Relaxed structures from a DFT study of Yb in place of Al at the 180° domain wall on (10-10) in wurtzite AlN

They can include metastable forms and reference structures, such as a clean host or a free molecule. Learned potentials proposed many of the starting structures, and made any amorphous part.

The defect with the wall at one place (Al215N216Yb), relaxed in r2SCAN+rVV10:
432
Lattice="14.9181 0 0 0 12.4148 0 -0.0006 1.5534 24.2525" pbc="T T T"
N 2.724 2.243 0.942
Al 4.643 2.243 0.948
N 7.695 2.242 0.942
Al 9.615 2.242 0.947
N 12.667 2.243 0.94
Al 14.587 2.243 0.945
N 2.724 5.346 0.94
Al 4.644 5.346 0.947
N 7.695 5.346 0.941
Al 9.614 5.346 0.946
N 12.666 5.346 0.938
Al 14.586 5.347 0.942
N 2.724 8.45 0.941
Al 4.643 8.45 0.947
N 12.667 8.45 0.939
Al 14.587 8.449 0.944
N 7.695 8.45 0.941
Al 9.615 8.45 0.947
N 2.724 11.554 0.942
Al 4.643 11.554 0.948
N 7.695 11.554 0.941
Al 9.615 11.554 0.947
N 12.667 11.554 0.94
Al 14.587 11.554 0.944
N 0.253 0.691 1.809
Al 2.141 0.691 1.802
N 5.226 0.691 1.815
Al 7.113 0.691 1.804
N 10.198 0.691 1.814
Al 12.085 0.691 1.801
N 0.253 3.797 1.807
Al 2.141 3.795 1.801
N 5.227 3.795 1.814
Al 7.114 3.795 1.803
N 10.197 3.795 1.814
Al 12.084 3.795 1.8
N 0.253 6.896 1.807
Al 2.141 6.897 1.801
N 5.227 6.898 1.814
Al 7.114 6.898 1.803
N 10.197 6.898 1.814
Al 12.084 6.898 1.8
N 0.253 10.001 1.808
Al 2.141 10.001 1.802
N 5.226 10.002 1.814
Al 7.113 10.002 1.803
N 10.198 10.002 1.814
Al 12.085 10.002 1.801
N 2.731 0.692 3.6
Al 4.626 0.691 3.607
N 7.704 0.691 3.602
Al 9.598 0.691 3.607
N 12.676 0.692 3.599
Al 14.571 0.693 3.6
N 2.732 3.797 3.598
Al 4.626 3.795 3.606
N 7.704 3.795 3.602
Al 9.598 3.796 3.607
N 12.675 3.796 3.598
Al 14.57 3.799 3.597
N 2.732 6.896 3.598
Al 4.627 6.897 3.606
N 7.704 6.898 3.601
Al 9.598 6.897 3.607
N 12.675 6.897 3.598
Al 14.57 6.894 3.597
N 2.731 10.001 3.6
Al 4.626 10.001 3.607
N 7.704 10.002 3.602
Al 9.598 10.002 3.607
N 12.676 10.001 3.599
Al 14.571 10 3.6
Al 2.144 2.246 4.489
N 5.218 2.244 4.495
Al 7.116 2.244 4.494
N 10.188 2.244 4.495
Al 12.086 2.244 4.49
N 0.245 2.25 4.479
N 0.244 5.346 4.493
Al 2.143 5.346 4.493
N 5.218 5.346 4.497
Al 7.116 5.346 4.495
N 10.189 5.346 4.498
Al 12.087 5.346 4.493
N 0.245 8.443 4.479
Al 2.144 8.447 4.489
N 5.219 8.449 4.495
Al 7.116 8.449 4.494
N 10.188 8.449 4.495
Al 12.086 8.448 4.49
N 0.244 11.554 4.482
Al 2.143 11.554 4.491
N 5.217 11.554 4.496
Al 7.115 11.554 4.494
N 10.19 11.554 4.497
Al 12.089 11.554 4.492
N 2.733 2.249 6.28
Al 4.629 2.245 6.287
N 7.703 2.245 6.288
Al 9.599 2.245 6.288
N 12.671 2.247 6.282
Al 14.569 2.257 6.263
N 2.729 5.347 6.286
Al 4.627 5.347 6.289
N 7.703 5.347 6.288
Al 9.599 5.347 6.29
N 12.674 5.347 6.287
Al 14.572 5.347 6.285
N 2.733 8.444 6.28
Al 4.629 8.448 6.287
N 7.703 8.448 6.288
Al 9.599 8.448 6.288
N 12.671 8.446 6.282
Al 14.569 8.436 6.263
N 2.729 11.554 6.286
Al 4.627 11.554 6.288
N 7.703 11.554 6.287
Al 9.599 11.554 6.288
N 12.675 11.554 6.285
Al 14.577 11.554 6.273
N 0.245 0.714 7.131
N 0.245 9.979 7.131
Al 2.142 0.699 7.171
N 5.218 0.692 7.178
Al 7.112 0.692 7.178
N 10.185 0.693 7.183
Al 12.083 0.693 7.175
N 0.242 3.796 7.179
Al 2.141 3.796 7.18
N 5.216 3.796 7.185
Al 7.113 3.796 7.183
N 10.188 3.795 7.186
Al 12.085 3.795 7.181
N 0.242 6.897 7.179
Al 2.141 6.898 7.18
N 5.216 6.897 7.185
Al 7.113 6.898 7.183
N 10.188 6.898 7.186
Al 12.085 6.898 7.181
Al 2.142 9.995 7.171
N 5.218 10.002 7.178
Al 7.112 10.001 7.178
N 10.185 10 7.183
Al 12.083 10 7.175
Al 14.577 0.71 8.911
Al 14.577 9.983 8.911
N 2.751 0.711 8.96
Al 4.64 0.701 8.972
N 7.686 0.693 8.974
Al 9.582 0.696 8.973
N 12.672 0.69 8.97
N 2.726 3.797 8.974
Al 4.626 3.798 8.978
N 7.703 3.797 8.975
Al 9.6 3.795 8.979
N 12.673 3.793 8.975
Al 14.574 3.795 8.973
N 2.726 6.896 8.974
Al 4.626 6.896 8.978
N 7.703 6.896 8.975
Al 9.6 6.898 8.979
N 12.673 6.9 8.975
Al 14.574 6.899 8.973
N 2.751 9.982 8.96
Al 4.64 9.993 8.972
N 7.686 10 8.974
Al 9.582 9.998 8.973
N 12.672 10.003 8.97
N 0.32 11.554 9.632
Al 2.177 11.554 9.807
Al 12.032 11.554 9.842
N 0.24 2.238 9.875
Al 2.144 2.244 9.87
N 5.22 2.249 9.871
Al 7.107 2.248 9.864
N 10.18 2.24 9.877
Al 12.079 2.241 9.866
N 0.239 5.347 9.869
Al 2.137 5.347 9.869
N 5.216 5.347 9.874
Al 7.11 5.347 9.867
N 10.187 5.347 9.874
Al 12.081 5.347 9.864
Al 2.144 8.449 9.87
N 5.22 8.444 9.871
Al 7.107 8.445 9.864
N 0.24 8.456 9.875
N 10.18 8.453 9.877
Al 12.079 8.452 9.866
N 5.197 11.554 9.879
Al 7.101 11.554 9.871
N 10.147 11.554 9.857
N 7.691 2.247 11.661
N 12.674 2.244 11.663
N 2.762 2.266 11.657
Al 4.64 2.255 11.671
Al 9.575 2.251 11.675
Al 14.569 2.306 11.687
N 2.743 5.347 11.661
Al 4.627 5.347 11.675
N 7.71 5.347 11.661
Al 9.596 5.347 11.674
N 12.671 5.347 11.659
Al 14.561 5.347 11.667
N 2.761 8.428 11.657
Al 4.64 8.439 11.671
N 7.691 8.447 11.661
Al 9.575 8.443 11.675
N 12.674 8.45 11.663
Al 14.569 8.388 11.687
N 2.663 11.554 11.67
Al 4.592 11.554 11.676
N 7.699 11.554 11.662
Al 9.597 11.554 11.676
N 12.483 11.554 11.661
Yb 14.636 11.554 11.681
N 0.236 3.836 12.545
Al 2.154 3.804 12.535
N 5.213 3.801 12.545
Al 7.127 3.8 12.536
N 10.171 3.796 12.542
Al 12.089 3.798 12.533
N 0.236 6.858 12.545
Al 2.154 6.89 12.535
N 5.213 6.893 12.545
Al 7.127 6.894 12.536
N 10.171 6.898 12.542
Al 12.089 6.896 12.533
N 5.186 10.005 12.544
Al 7.12 10.005 12.533
Al 12.03 9.981 12.536
N 5.186 13.103 12.544
Al 7.12 13.104 12.533
Al 12.03 13.128 12.536
Al 2.201 9.948 12.579
N 10.125 9.986 12.559
N 10.125 13.123 12.559
Al 2.201 13.161 12.579
N 0.319 0.905 12.659
N 0.319 9.789 12.659
Al 0.334 3.798 14.424
N 2.256 3.792 14.416
Al 5.313 3.8 14.423
N 7.232 3.798 14.414
Al 10.277 3.795 14.423
N 12.198 3.795 14.411
Al 0.334 6.896 14.424
N 2.256 6.902 14.416
Al 5.313 6.894 14.423
N 7.232 6.896 14.414
Al 10.277 6.899 14.423
N 12.198 6.899 14.411
Al 5.303 9.999 14.426
N 7.222 10 14.412
Al 10.258 10.001 14.434
N 12.184 10 14.412
Al 5.303 13.11 14.426
N 7.222 13.11 14.412
Al 10.258 13.108 14.434
N 12.184 13.109 14.412
Al 0.388 9.961 14.486
N 2.308 10.003 14.459
Al 0.388 13.148 14.486
N 2.308 13.106 14.459
Al 7.805 2.245 15.28
N 9.691 2.248 15.298
Al 12.781 2.243 15.28
Al 2.855 2.257 15.302
N 4.738 2.253 15.299
N 14.669 2.264 15.329
Al 2.836 5.347 15.28
N 4.724 5.347 15.293
Al 7.813 5.347 15.281
N 9.699 5.347 15.292
Al 12.782 5.347 15.278
N 14.67 5.347 15.297
Al 2.855 8.437 15.302
N 4.738 8.441 15.299
Al 7.805 8.449 15.28
N 9.692 8.446 15.298
N 14.669 8.43 15.329
Al 12.781 8.451 15.28
Al 2.869 11.555 15.313
N 4.75 11.555 15.304
Al 7.797 11.555 15.279
N 9.684 11.555 15.297
Al 12.786 11.555 15.264
N 14.686 11.555 15.279
N 2.25 2.249 17.094
Al 5.33 2.246 17.092
N 7.222 2.244 17.082
Al 10.296 2.246 17.088
N 12.19 2.245 17.08
Al 0.353 2.255 17.108
Al 0.35 5.347 17.09
N 2.247 5.347 17.082
Al 5.325 5.347 17.087
N 7.22 5.347 17.079
Al 10.298 5.347 17.086
N 12.192 5.347 17.078
Al 0.353 8.439 17.108
N 2.25 8.445 17.094
Al 5.33 8.449 17.092
Al 10.296 8.449 17.088
N 12.19 8.45 17.08
N 7.222 8.451 17.082
Al 0.353 11.555 17.091
N 2.249 11.555 17.097
Al 5.333 11.555 17.096
N 7.224 11.555 17.084
Al 10.298 11.555 17.085
N 12.197 11.555 17.07
Al 2.837 3.8 17.981
N 4.735 3.797 17.98
Al 7.808 3.796 17.973
N 9.706 3.797 17.977
Al 12.779 3.796 17.974
N 14.677 3.802 17.99
Al 2.837 6.894 17.981
N 4.735 6.897 17.98
Al 7.808 6.898 17.973
N 9.706 6.897 17.977
Al 12.779 6.898 17.974
N 14.677 6.892 17.99
Al 2.837 10 17.982
N 4.735 10.002 17.979
Al 7.811 10.003 17.974
N 9.709 10.003 17.976
Al 12.779 10.003 17.969
N 14.679 10.003 17.978
Al 2.837 13.109 17.982
N 4.735 13.108 17.979
Al 7.811 13.107 17.974
N 9.709 13.106 17.976
Al 12.78 13.107 17.969
N 14.679 13.107 17.979
Al 0.348 3.799 19.778
N 2.247 3.798 19.773
Al 5.322 3.796 19.772
N 7.22 3.796 19.767
Al 10.293 3.796 19.77
N 12.191 3.796 19.767
Al 0.348 6.896 19.778
N 2.247 6.897 19.773
Al 5.322 6.898 19.772
N 7.22 6.899 19.767
Al 10.293 6.899 19.77
N 12.191 6.899 19.767
Al 0.348 10.004 19.773
N 2.247 10.002 19.773
Al 5.322 10.002 19.772
N 7.221 10.003 19.767
Al 10.295 10.003 19.769
N 12.193 10.004 19.764
Al 0.348 13.106 19.773
N 2.247 13.108 19.773
Al 5.322 13.107 19.773
N 7.221 13.107 19.767
Al 10.295 13.107 19.769
N 12.193 13.106 19.764
Al 2.838 2.245 20.66
N 4.734 2.244 20.664
Al 7.811 2.244 20.656
N 9.706 2.244 20.662
Al 12.783 2.244 20.654
N 14.678 2.244 20.664
Al 2.839 5.347 20.662
N 4.734 5.347 20.665
Al 7.811 5.347 20.657
N 9.705 5.347 20.663
Al 12.782 5.347 20.657
N 14.677 5.347 20.669
Al 2.838 8.45 20.659
N 4.734 8.451 20.663
Al 7.811 8.451 20.656
N 9.706 8.451 20.661
Al 12.783 8.451 20.654
N 14.678 8.451 20.663
Al 2.838 11.555 20.659
N 4.734 11.555 20.663
Al 7.812 11.555 20.656
N 9.706 11.555 20.661
Al 12.783 11.555 20.654
N 14.678 11.555 20.663
N 7.212 2.244 22.449
N 12.183 2.244 22.448
N 7.212 5.348 22.45
N 12.182 5.347 22.449
N 7.212 8.451 22.449
N 12.183 8.452 22.447
N 7.212 11.555 22.449
N 12.183 11.555 22.447
Al 0.351 2.244 22.461
N 2.239 2.244 22.452
Al 5.324 2.244 22.462
Al 10.296 2.244 22.46
Al 0.351 5.347 22.464
N 2.239 5.348 22.453
Al 5.325 5.347 22.462
Al 10.295 5.347 22.46
Al 0.351 8.452 22.46
N 2.239 8.451 22.451
Al 5.325 8.451 22.461
Al 10.296 8.452 22.459
Al 0.351 11.555 22.46
N 2.239 11.555 22.451
Al 5.324 11.555 22.461
Al 10.296 11.555 22.459
Al 2.822 3.796 23.318
N 4.742 3.796 23.324
Al 7.794 3.796 23.317
N 9.714 3.795 23.323
Al 12.766 3.796 23.315
N 14.686 3.795 23.322
Al 2.823 6.9 23.317
N 4.743 6.9 23.323
Al 7.794 6.9 23.316
N 9.714 6.9 23.322
Al 12.765 6.9 23.313
N 14.685 6.9 23.32
Al 2.822 10.003 23.317
N 4.742 10.003 23.323
Al 7.794 10.003 23.316
N 9.714 10.003 23.322
Al 12.766 10.003 23.314
N 14.686 10.003 23.32
Al 2.822 13.107 23.317
N 4.742 13.107 23.323
Al 7.794 13.107 23.316
N 9.714 13.107 23.322
Al 12.766 13.107 23.314
N 14.686 13.107 23.321

The defect with the wall at one place (Al215N216Yb), relaxed in r2SCAN+rVV10:
432
Lattice="14.9181 0 0 0 12.4148 0 -0.0006 1.5534 24.2525" pbc="T T T"
N 2.724 2.243 0.941
Al 4.644 2.243 0.948
N 7.696 2.242 0.941
Al 9.615 2.242 0.947
N 12.667 2.243 0.941
Al 14.587 2.243 0.946
N 2.725 5.346 0.94
Al 4.644 5.346 0.947
N 7.696 5.346 0.94
Al 9.615 5.346 0.946
N 12.667 5.346 0.939
Al 14.587 5.347 0.942
N 2.724 8.45 0.941
Al 4.644 8.45 0.947
N 7.696 8.45 0.941
Al 9.615 8.45 0.947
N 12.667 8.45 0.94
Al 14.587 8.449 0.945
N 2.724 11.554 0.941
Al 4.644 11.553 0.947
N 7.696 11.554 0.941
Al 9.615 11.553 0.947
N 12.667 11.554 0.94
Al 14.588 11.553 0.945
N 0.254 0.691 1.809
Al 2.141 0.691 1.802
N 5.227 0.691 1.814
Al 7.114 0.691 1.804
N 10.198 0.691 1.814
Al 12.086 0.691 1.802
N 0.254 3.797 1.807
Al 2.142 3.796 1.801
N 5.227 3.795 1.813
Al 7.114 3.795 1.803
N 10.197 3.795 1.813
Al 12.085 3.795 1.801
N 0.254 6.896 1.808
Al 2.142 6.897 1.801
N 5.227 6.898 1.813
Al 7.114 6.898 1.803
N 10.197 6.898 1.814
Al 12.085 6.898 1.801
N 0.254 10.001 1.809
Al 2.141 10.001 1.802
N 5.227 10.002 1.814
Al 7.114 10.002 1.804
N 10.198 10.002 1.814
Al 12.086 10.002 1.802
N 2.732 0.692 3.6
Al 4.627 0.691 3.607
N 7.705 0.691 3.602
Al 9.599 0.691 3.607
N 12.677 0.692 3.6
Al 14.572 0.693 3.6
N 2.733 3.797 3.598
Al 4.628 3.795 3.606
N 7.705 3.795 3.602
Al 9.599 3.795 3.607
N 12.676 3.796 3.599
Al 14.571 3.799 3.597
N 2.733 6.896 3.598
Al 4.628 6.897 3.606
N 7.705 6.897 3.602
Al 9.599 6.897 3.607
N 12.676 6.896 3.599
Al 14.571 6.894 3.597
N 2.732 10.001 3.6
Al 4.627 10.001 3.607
N 7.705 10.002 3.602
Al 9.599 10.002 3.607
N 12.677 10.001 3.6
Al 14.572 10 3.6
Al 2.145 2.246 4.489
N 5.22 2.244 4.495
Al 7.118 2.244 4.495
N 10.189 2.244 4.496
Al 12.087 2.244 4.491
N 0.246 2.251 4.479
N 0.245 5.346 4.494
Al 2.145 5.346 4.493
N 5.219 5.346 4.497
Al 7.117 5.346 4.496
N 10.19 5.346 4.498
Al 12.089 5.346 4.495
N 0.246 8.442 4.479
Al 2.145 8.447 4.489
N 5.22 8.449 4.495
Al 7.118 8.449 4.495
N 10.189 8.449 4.496
Al 12.087 8.448 4.491
N 0.246 11.554 4.482
Al 2.144 11.554 4.491
N 5.218 11.554 4.496
Al 7.117 11.554 4.495
N 10.192 11.554 4.497
Al 12.09 11.554 4.493
N 2.735 2.25 6.28
Al 4.631 2.245 6.286
N 7.705 2.245 6.288
Al 9.601 2.245 6.288
N 12.673 2.247 6.283
Al 14.571 2.258 6.263
N 2.731 5.346 6.286
Al 4.629 5.346 6.289
N 7.705 5.347 6.289
Al 9.601 5.346 6.291
N 12.676 5.346 6.289
Al 14.574 5.346 6.287
N 2.735 8.443 6.28
Al 4.631 8.447 6.286
N 7.705 8.448 6.288
Al 9.601 8.448 6.288
N 12.673 8.446 6.283
Al 14.571 8.435 6.263
N 2.731 11.554 6.285
Al 4.629 11.554 6.287
N 7.705 11.554 6.288
Al 9.601 11.554 6.288
N 12.677 11.554 6.286
Al 14.578 11.554 6.273
N 0.248 0.715 7.13
N 0.248 9.978 7.13
Al 2.145 0.699 7.17
N 5.221 0.692 7.178
Al 7.115 0.692 7.179
N 10.187 0.693 7.183
Al 12.085 0.693 7.177
N 0.244 3.796 7.181
Al 2.143 3.796 7.181
N 5.218 3.796 7.185
Al 7.116 3.796 7.185
N 10.19 3.795 7.186
Al 12.087 3.795 7.184
N 0.244 6.897 7.181
Al 2.143 6.897 7.181
N 5.218 6.897 7.185
Al 7.116 6.897 7.185
N 10.19 6.898 7.186
Al 12.087 6.898 7.184
Al 2.145 9.994 7.17
N 5.221 10.001 7.178
Al 7.115 10.001 7.179
N 10.187 10 7.183
Al 12.085 10 7.177
Al 14.578 0.711 8.908
Al 14.578 9.982 8.908
N 2.755 0.712 8.958
Al 4.643 0.701 8.971
N 7.688 0.694 8.975
Al 9.583 0.696 8.971
N 12.674 0.69 8.972
N 2.729 3.798 8.974
Al 4.627 3.798 8.976
N 7.705 3.797 8.976
Al 9.602 3.795 8.978
N 12.676 3.793 8.977
Al 14.575 3.794 8.974
N 2.729 6.895 8.974
Al 4.627 6.896 8.977
N 7.705 6.896 8.976
Al 9.602 6.898 8.978
N 12.676 6.901 8.977
Al 14.575 6.899 8.974
N 2.755 9.981 8.959
Al 4.643 9.992 8.971
N 7.688 10 8.975
Al 9.583 9.997 8.971
N 12.674 10.003 8.972
N 0.325 11.554 9.625
Al 2.183 11.554 9.806
Al 12.034 11.554 9.849
N 0.244 2.236 9.877
Al 2.15 2.244 9.872
N 5.222 2.25 9.872
Al 7.113 2.248 9.871
N 10.184 2.241 9.877
Al 12.085 2.24 9.874
N 0.242 5.347 9.872
Al 2.142 5.347 9.874
N 5.218 5.347 9.875
Al 7.115 5.347 9.873
N 10.189 5.347 9.874
Al 12.086 5.347 9.871
Al 2.15 8.449 9.872
N 5.222 8.444 9.872
Al 7.113 8.445 9.871
N 0.244 8.457 9.877
N 10.183 8.453 9.877
Al 12.085 8.453 9.874
N 5.201 11.554 9.879
Al 7.108 11.554 9.878
N 10.148 11.554 9.853
N 7.688 2.246 11.667
N 12.674 2.244 11.67
N 2.755 2.265 11.659
Al 4.644 2.253 11.666
Al 9.583 2.251 11.669
Al 14.578 2.302 11.686
N 2.737 5.347 11.665
Al 4.632 5.347 11.67
N 7.704 5.347 11.666
Al 9.601 5.347 11.668
N 12.669 5.347 11.664
Al 14.569 5.347 11.666
N 2.755 8.428 11.659
Al 4.644 8.44 11.666
N 7.688 8.448 11.667
Al 9.583 8.443 11.669
Al 14.578 8.392 11.686
N 12.673 8.45 11.669
N 2.653 11.554 11.668
Al 4.598 11.554 11.67
N 7.7 11.554 11.668
Al 9.611 11.554 11.67
N 12.48 11.554 11.666
Yb 14.643 11.555 11.667
N 0.247 3.834 12.574
Al 2.141 3.804 12.561
N 5.22 3.8 12.571
Al 7.111 3.799 12.562
N 10.184 3.796 12.565
Al 12.079 3.798 12.56
N 0.247 6.859 12.575
Al 2.141 6.89 12.561
N 5.22 6.894 12.571
Al 7.111 6.895 12.562
N 10.184 6.897 12.565
Al 12.079 6.896 12.56
Al 2.18 9.946 12.596
N 5.2 10.006 12.565
Al 7.105 10.006 12.558
N 10.147 9.984 12.576
Al 12.03 9.983 12.57
N 5.2 13.102 12.565
Al 7.105 13.103 12.558
N 10.147 13.124 12.576
Al 12.03 13.126 12.571
Al 2.18 13.162 12.596
N 0.324 0.899 12.693
N 0.324 9.796 12.693
N 2.735 3.795 14.359
Al 4.625 3.797 14.368
N 7.712 3.797 14.355
Al 9.598 3.797 14.367
N 12.682 3.796 14.353
Al 14.573 3.803 14.375
N 2.735 6.899 14.359
Al 4.625 6.897 14.368
N 7.712 6.897 14.355
Al 9.598 6.897 14.367
N 12.682 6.898 14.353
Al 14.573 6.891 14.375
N 2.76 9.997 14.386
Al 4.639 10 14.379
N 7.696 10.001 14.358
Al 9.581 9.998 14.374
N 12.68 9.999 14.354
Al 14.574 9.958 14.421
N 2.76 13.112 14.386
Al 4.639 13.109 14.379
N 7.696 13.108 14.358
Al 9.581 13.111 14.374
N 12.681 13.11 14.355
Al 14.574 13.151 14.421
Al 7.127 2.248 15.227
N 10.176 2.245 15.234
Al 12.096 2.248 15.227
Al 2.152 2.25 15.243
N 5.212 2.25 15.235
N 0.233 5.347 15.246
Al 2.152 5.347 15.231
N 5.207 5.347 15.233
Al 7.127 5.347 15.225
N 10.182 5.347 15.231
Al 12.101 5.347 15.225
Al 2.152 8.444 15.243
N 5.212 8.444 15.235
Al 7.127 8.446 15.227
N 10.176 8.449 15.234
Al 12.096 8.446 15.227
N 0.234 11.555 15.229
Al 2.162 11.555 15.231
N 5.215 11.555 15.238
Al 7.127 11.555 15.229
N 10.174 11.554 15.228
Al 12.097 11.555 15.22
N 0.23 2.275 15.283
N 0.23 8.419 15.283
N 2.261 2.246 17.12
Al 5.309 2.245 17.113
N 7.229 2.244 17.105
Al 10.279 2.245 17.112
N 12.199 2.245 17.105
Al 0.341 2.254 17.142
Al 0.335 5.347 17.121
N 2.256 5.347 17.11
Al 5.309 5.347 17.111
N 7.229 5.347 17.103
Al 10.28 5.347 17.11
N 12.201 5.347 17.103
Al 0.341 8.44 17.142
N 2.261 8.449 17.12
Al 5.309 8.449 17.113
Al 10.279 8.45 17.112
N 12.199 8.449 17.105
N 7.229 8.45 17.105
Al 0.337 11.555 17.115
N 2.254 11.555 17.11
Al 5.312 11.555 17.114
N 7.231 11.555 17.107
Al 10.279 11.555 17.108
N 12.2 11.555 17.099
Al 2.841 3.798 17.975
N 4.728 3.797 17.981
Al 7.81 3.796 17.967
N 9.697 3.797 17.979
Al 12.782 3.797 17.97
N 14.668 3.802 17.997
Al 2.841 6.896 17.975
N 4.728 6.898 17.981
Al 7.81 6.898 17.967
N 9.697 6.898 17.979
Al 12.782 6.898 17.97
N 14.668 6.892 17.997
Al 2.84 10.004 17.972
N 4.728 10.003 17.98
Al 7.811 10.002 17.967
N 9.698 10.003 17.977
Al 12.782 10.002 17.965
N 14.67 10.004 17.984
Al 2.84 13.106 17.972
N 4.728 13.106 17.98
Al 7.811 13.107 17.968
N 9.698 13.106 17.977
Al 12.782 13.107 17.966
N 14.67 13.106 17.984
Al 0.35 3.799 19.786
N 2.247 3.797 19.773
Al 5.324 3.796 19.776
N 7.22 3.796 19.766
Al 10.294 3.796 19.774
N 12.189 3.796 19.768
Al 0.35 6.896 19.785
N 2.247 6.898 19.773
Al 5.324 6.899 19.776
N 7.22 6.899 19.766
Al 10.294 6.899 19.774
N 12.189 6.899 19.768
Al 0.35 10.004 19.778
N 2.246 10.004 19.77
Al 5.324 10.003 19.775
N 7.219 10.003 19.766
Al 10.295 10.003 19.773
N 12.191 10.003 19.765
Al 0.35 13.105 19.779
N 2.246 13.106 19.77
Al 5.324 13.107 19.775
N 7.219 13.107 19.766
Al 10.295 13.107 19.773
N 12.191 13.107 19.765
Al 2.837 2.244 20.657
N 4.733 2.244 20.662
Al 7.809 2.244 20.654
N 9.705 2.243 20.661
Al 12.781 2.244 20.654
N 14.677 2.243 20.665
Al 2.838 5.347 20.66
N 4.734 5.347 20.664
Al 7.809 5.347 20.654
N 9.704 5.347 20.662
Al 12.78 5.347 20.656
N 14.676 5.347 20.672
Al 2.837 8.451 20.656
N 4.733 8.451 20.662
Al 7.809 8.451 20.654
N 9.705 8.451 20.661
Al 12.781 8.451 20.654
N 14.677 8.452 20.664
Al 2.837 11.555 20.657
N 4.733 11.555 20.662
Al 7.809 11.555 20.654
N 9.705 11.555 20.661
Al 12.781 11.555 20.654
N 14.677 11.555 20.665
N 7.212 2.244 22.449
N 12.183 2.244 22.449
N 7.212 5.347 22.449
N 12.182 5.347 22.45
N 7.212 8.451 22.448
N 12.182 8.452 22.448
N 7.212 11.555 22.449
N 12.183 11.555 22.448
Al 0.351 2.243 22.463
N 2.238 2.244 22.451
Al 5.324 2.244 22.461
Al 10.296 2.244 22.46
Al 0.351 5.347 22.466
N 2.239 5.347 22.453
Al 5.325 5.347 22.462
Al 10.295 5.347 22.461
Al 0.351 8.452 22.462
N 2.239 8.452 22.451
Al 5.324 8.451 22.46
Al 10.295 8.452 22.46
Al 0.351 11.555 22.462
N 2.238 11.555 22.451
Al 5.324 11.555 22.461
Al 10.296 11.555 22.46
Al 2.823 3.795 23.317
N 4.742 3.796 23.323
Al 7.794 3.796 23.316
N 9.714 3.795 23.322
Al 12.765 3.795 23.315
N 14.685 3.795 23.323
Al 2.823 6.9 23.316
N 4.743 6.9 23.322
Al 7.794 6.9 23.316
N 9.713 6.9 23.321
Al 12.765 6.9 23.314
N 14.685 6.901 23.32
Al 2.822 10.003 23.316
N 4.742 10.003 23.322
Al 7.794 10.003 23.316
N 9.714 10.003 23.322
Al 12.766 10.003 23.315
N 14.685 10.003 23.321
Al 2.822 13.107 23.317
N 4.742 13.107 23.322
Al 7.794 13.107 23.316
N 9.714 13.107 23.322
Al 12.766 13.107 23.315
N 14.685 13.106 23.322
